Relaxed structures: amorphous Al78Ti14Hf8 oxide

A learned potential made each cell by melting and quenching, and DFT then relaxed it at 0 K.

A cell of the glass, with its volume free (Al30Hf3O61Ti5), relaxed in r2SCAN+rVV10:
99
Lattice="10.3111 0 0 0 10.3111 0 0 0 10.3111" pbc="T T T"
Al 10.273 4.522 0.155
O 9.149 5.872 0.258
O 9.86 1.045 0.649
O 6.222 5.801 0.623
O 9.772 8.532 0.566
O 3.437 9.625 0.633
O 5 3.48 0.683
Al 2.789 5.961 0.944
O 1.828 7.502 0.857
Al 8.834 9.994 0.859
O 7.525 3.329 1.338
O 2.805 1.942 1.394
Al 9.217 7.101 1.464
Al 3.942 0.62 1.697
O 10.261 3.925 1.806
O 2.776 4.434 1.809
O 5.582 1.175 1.867
O 3.979 6.955 2.056
O 7.644 7.422 2.163
Ti 2.84 8.433 2.235
Ti 5.719 2.895 2.309
Ti 5.923 6.454 2.332
O 8.052 9.995 2.438
Al 8.814 3.246 2.565
O 10.309 6.661 2.755
Al 2.489 2.984 2.906
O 3.655 9.948 3.111
O 6.092 4.946 3.25
O 4.22 2.976 3.497
Al 0.193 5.054 3.455
O 1.612 8.578 3.547
Al 7.494 8.599 3.55
Al 7.899 0.982 3.638
O 9.448 1.874 3.645
O 7.036 2.529 3.73
O 8.849 4.535 3.818
O 5.898 7.819 3.835
O 1.435 3.922 4.022
O 1.949 1.433 4.056
Al 0.34 7.647 4.345
O 8.828 7.922 4.625
Al 3.053 0.138 4.777
O 7.351 10.101 4.791
Al 0.439 1.826 4.942
O 3.589 5.885 4.905
O 0.72 6.004 5.032
Hf 7.278 4.3 5.074
Al 4.405 2.795 5.215
O 4.542 1.072 5.391
Al 2.224 4.905 5.438
Hf 4.891 7.122 5.587
O 3.9 8.982 5.65
O 6.806 6.167 5.722
O 9.946 0.404 5.892
O 3 3.371 6.009
O 0.803 8.235 6.127
O 5.679 3.483 6.165
Al 8.136 7.253 6.158
Al 8.307 10.177 6.262
O 8.27 3.258 6.361
O 2.2 0.604 6.534
O 0.646 2.804 6.5
Ti 5.132 10.09 6.628
O 6.101 8.49 6.824
O 9.158 6.026 6.886
Al 0.549 6.625 6.869
Al 0.87 9.801 6.917
O 1.956 5.586 7.159
O 8.518 8.7 7.193
O 6.99 0.489 7.318
Al 2.306 2.337 7.308
Al 9.541 3.129 7.485
O 4.622 6.495 7.544
Al 5.546 3.388 7.926
O 4.448 10.289 8.243
Al 3.051 6.327 8.298
O 9.262 1.607 8.386
O 3.871 2.979 8.36
Ti 7.003 8.7 8.528
O 0.204 7.028 8.627
O 6.259 4.788 8.693
Al 9.018 6.041 8.739
O 0.71 9.811 8.729
Al 7.607 1.212 8.809
O 9.506 4.245 8.85
O 7.482 7.002 8.792
O 2.61 8.004 8.773
O 1.613 2.217 9.036
O 6.574 2.507 9.131
Al 5.587 6.337 9.237
Al 0.318 1.094 9.431
Al 3.911 9.041 9.358
O 5.426 8.145 9.518
Al 0.929 8.219 9.69
O 3.845 5.716 9.796
O 7.652 10.035 9.785
O 1.61 4.883 10.042
Hf 3.03 3.383 10.23
Al 6.575 4.025 10.299

A cell of the glass, with its volume free (Al30Hf3O61Ti5), relaxed in r2SCAN+rVV10:
99
Lattice="10.1716 0 0 0 10.1716 0 0 0 10.1716" pbc="T T T"
O 8.886 5.98 0.029
Al 4.255 7.739 0.113
O 5.211 9.312 0.239
Al 7.435 2.39 0.309
Al 9.869 7.722 0.263
O 1.561 1.562 0.426
O 7.631 0.645 0.456
O 3.698 3.916 0.531
Al 1.01 0.023 1.225
O 8.815 3.051 1.193
Al 5.32 4.348 1.169
O 0.927 4.554 1.196
Al 9.404 4.765 1.215
Ti 6.827 9.293 1.226
O 5.991 2.73 1.289
O 6.63 7.345 1.371
O 3.479 7.069 1.59
Hf 2.152 3.227 1.775
O 0.44 7.648 1.764
O 2.355 9.533 2.244
O 9.75 0.08 2.272
Al 9.189 1.846 2.534
O 5.523 5.363 2.584
O 5.268 0.061 2.69
O 8.748 5.493 2.665
Al 5.757 1.835 2.808
Al 1.819 7.854 2.768
O 0.846 2.168 2.918
O 7.496 1.438 3.029
O 3.717 1.955 2.983
Al 3.928 6.012 2.964
O 7.475 8.929 3.01
O 3.118 4.421 3.145
Hf 7.148 6.727 3.33
Al 3.387 0.241 3.371
Al 9.379 9.093 3.789
O 9.084 2.921 4.1
O 2.849 6.917 4.105
Al 5.964 9.325 4.074
Al 9.048 4.686 4.232
O 5.439 7.561 4.161
O 0.72 8.133 4.202
O 5.727 2.87 4.252
Ti 3.719 3.172 4.572
O 2.049 0.586 4.722
O 7.414 5.19 4.707
O 9.323 0.486 4.793
Al 7.817 1.619 4.814
Ti 0.625 1.818 4.825
O 8.451 7.747 4.764
O 4.148 9.517 4.8
O 0.288 5.181 5.076
O 6.597 0.336 5.241
O 1.988 3.186 5.273
Al 3.872 7.812 5.331
O 4.548 4.574 5.444
Al 1.15 6.765 5.439
Al 6.354 4.062 5.534
O 3.976 1.871 6.046
O 7.502 2.762 6.207
Ti 3.142 0.374 6.303
O 2.356 8.272 6.315
O -0.001 2.447 6.45
Al 1.003 4.058 6.628
Al 8.562 7.922 6.558
O 6.771 8.323 6.62
O 2.108 5.519 6.702
O 4.523 6.877 6.671
O 10.166 7.079 6.803
Al 3.809 5.294 6.875
Al 6.244 9.967 6.856
O 6.457 5.115 7.076
Al 6.138 6.889 7.43
O 4.6 9.824 7.414
O 9.425 9.237 7.524
Al 8.735 2.848 7.571
O 1.859 0.412 7.74
O 9.667 4.413 7.746
Hf 1.273 8.538 8
O 7.228 0.432 8.092
O 7.959 6.812 8.074
O 4.416 4.241 8.176
O 1.877 3.176 8.278
Al 9.577 6.042 8.302
Al 6.163 4.247 8.533
O 9.542 1.642 8.773
Al 1.146 1.669 8.83
O 7.356 3.011 8.828
Ti 8.67 10.129 8.984
Al 3.438 3.146 9.1
O 0.669 6.987 9.149
O 5.545 7.113 9.125
Al 4.171 10.067 9.131
O 4.056 1.573 9.291
O 3.044 8.64 9.293
Al 7.188 6.72 9.93
O 0.37 9.447 9.885
O 6.391 5.005 10.109
O 8.181 8.467 10.1

A cell of the glass, with its volume free (Al30Hf3O61Ti5), relaxed in r2SCAN+rVV10:
99
Lattice="10.2088 0 0 0 10.2088 0 0 0 10.2088" pbc="T T T"
Al 7.19 4.37 0.002
O 7.438 9.577 0.288
O 8.679 7.345 0.388
O 1.182 7.937 0.424
Al 4.283 5.018 0.55
O 1.298 4.221 0.581
O 5.468 7.579 0.707
Hf 3.431 2.169 0.785
Al 9.947 3.247 0.947
O 8.696 4.545 0.927
O 9.607 1.45 1.239
O 5.941 4.785 1.213
O 3.133 6.295 1.223
Al 8.395 0.07 1.682
O 7.068 1.328 1.727
Al 8.938 6.153 1.698
O 2.994 8.945 1.941
O 2.236 1.16 2.1
O 3.465 3.912 2.068
Al 1.959 5.055 2.073
Al 4.373 7.833 2.096
Al 1.335 8.324 2.141
O 0.393 6.257 2.275
O 10.16 9.556 2.352
O 4.554 1.679 2.453
Al 0.593 1.217 2.553
O 0.275 3.123 2.76
Al 3.646 0.149 2.884
Al 6.561 4.892 2.872
O 7.647 6.257 2.922
O 5.119 9.266 2.993
O 7.823 9.611 3.328
Al 7.099 1.92 3.401
O 7.652 3.603 3.352
O 4.49 6.743 3.474
Al 4.313 3.021 3.614
O 1.634 7.815 3.823
O 1.894 5.124 3.906
O 5.268 4.506 4.068
Al 0.482 6.37 4.138
Al 6.383 9.078 4.124
O 0.783 0.841 4.277
O 8.635 1.544 4.265
Ti 9.498 3.297 4.318
O 9.378 7.651 4.386
O 9.362 5.129 4.544
Hf 9.528 9.645 4.542
O 3.296 0.225 4.631
O 5.806 2.208 4.596
Al 8.047 6.506 4.896
O 6.544 7.546 4.904
O 3.12 2.928 4.953
Ti 4.982 6.412 5.131
Al 2.099 7.942 5.498
O 0.702 3.168 5.575
Al 6.115 3.663 5.647
Ti 2.191 4.444 5.625
O 5.996 9.867 5.719
Hf 1.938 1.37 5.825
O 6.618 5.38 5.84
O 3.831 8.012 5.841
O 1.211 6.409 5.95
Al 4.266 9.747 5.917
O 1.058 9.253 6.034
O 3.798 5.3 6.253
O 8.663 9.724 6.434
O 8.623 6.571 6.588
O 7.643 3.364 6.767
Al 7.048 9.662 7.145
O 3.526 0.535 7.159
O 5.193 3.325 7.233
Al 0.046 6.428 7.341
O 0.686 1.065 7.394
Al 7.934 5.137 7.371
Al 10.158 9.612 7.435
O 2.217 3.832 7.63
Al 6.623 2.512 7.932
Al 3.925 4.382 7.998
O 9.662 4.895 7.995
O 10.125 7.977 8.106
O 6.717 0.797 8.214
O 6.588 8.339 8.202
O 1.479 6.087 8.656
Al 3.494 0.131 8.886
Al 0.903 4.301 8.858
O 7.1 5.551 8.935
O 3.17 8.632 8.851
Al 0.551 1.288 9.144
O 4.093 5.867 9.103
O 9.848 10.017 9.269
O 10.14 2.854 9.398
O 2.236 1.153 9.626
Ti 2.674 7.08 9.567
O 6.899 2.744 9.662
O 4.051 3.569 9.7
Ti 6.874 7.77 9.845
Al 9.944 8.329 9.794
O 4.722 0.773 10.053
Al 6.523 0.961 10.175

A cell of the glass, with its volume free (Al30Hf3O61Ti5), relaxed in r2SCAN+rVV10:
99
Lattice="10.2858 0 0 0 10.2858 0 0 0 10.2858" pbc="T T T"
Al 7.714 4.361 0.087
Al 4.534 1.019 0.203
Hf 10.148 6.052 0.196
Al 7.908 0.536 0.268
Al 0.865 0.793 0.395
O 4.709 5.722 0.715
Al 2.774 8.939 0.709
O 3.468 2.225 0.826
O 4.417 9.616 0.919
O 9.41 4.307 1.017
O 7.519 9.188 1.018
O 6.09 1.081 1.122
Al 3.048 5.789 1.3
O 9.918 7.598 1.443
O 1.348 9.676 1.482
O 8.34 1.723 1.631
O 6.737 3.95 1.636
O 0.841 1.916 1.823
O 2.797 7.521 1.798
Al 5.96 9.518 1.829
Al 2.394 2.726 2.03
Al 9.662 2.828 1.961
O 2.103 4.433 1.95
Al 8.218 7.836 2.105
Al 6.749 2.297 2.278
Hf 5.933 5.677 2.47
O 6.222 7.76 2.569
Al 0.493 8.623 2.646
O 8.067 6.119 2.74
O 3.937 5.745 3.052
O 0.592 5.735 3.433
O 9.121 8.778 3.44
O 6.243 10.04 3.513
O 9.386 3.356 3.604
Al 9.254 5.18 3.639
Al 3.123 7.387 3.59
O 2.922 2.756 3.67
O 6.102 2.385 3.95
Ti 2.113 4.843 3.954
O 1.562 8.308 3.979
O 6.191 5.142 4.431
Al 6.101 8.395 4.365
O 4.356 8.237 4.502
Al 5.8 0.838 4.901
O 2.597 6.312 4.956
O 3.998 0.682 5.124
O 7.381 7.41 5.128
O 0.765 1.486 5.212
Al 5.644 3.644 5.213
Al 8.78 8.524 5.167
Al 10.041 3.207 5.322
O 1.378 3.897 5.302
Ti 2.74 2.177 5.415
O 9.048 4.941 5.414
Al 1.449 7.495 5.672
O 4.067 3.308 5.901
Al 7.419 5.587 5.879
Al 4.079 9.351 5.905
O 5.996 9.443 5.894
O 9.984 7.635 6.012
O 8.614 10.094 6.034
O 2.392 8.837 6.38
Al 10.053 0.783 6.454
O 6.481 1.454 6.463
O 6.64 4.071 6.605
O 9.509 2.454 6.921
O 1.338 6.352 7.116
Al 7.11 10.141 7.215
O 2.641 1.241 7.338
O 8.033 6.228 7.434
Al 9.839 6.404 7.409
O 4.32 9.351 7.708
O 0.404 10.013 7.748
O 1.654 3.52 7.776
O 3.784 6.152 8.005
Ti 2.363 9.845 8.014
Hf 6.564 2.638 8.161
O 7.862 8.783 8.229
Ti 2.114 5.229 8.341
Al 10.041 3.194 8.503
Al 4.196 7.794 8.496
O 10.155 4.994 8.622
O 7.272 0.785 8.842
Al 7.431 7.134 8.809
Al 9.524 9.159 8.789
O 4.77 1.808 8.922
Ti 2.758 2.433 8.922
O 9.934 7.474 8.943
O 5.716 7.133 9.04
O 8.354 3.098 9.237
O 3.529 4.092 9.184
O 6.251 4.317 9.281
Al 4.877 5.359 9.27
O 2.723 8.312 9.338
O 0.829 2.256 9.588
O 2.471 0.428 9.765
O 9.597 0.038 10.122
O 1.856 5.876 10.15
O 7.977 6.176 10.244
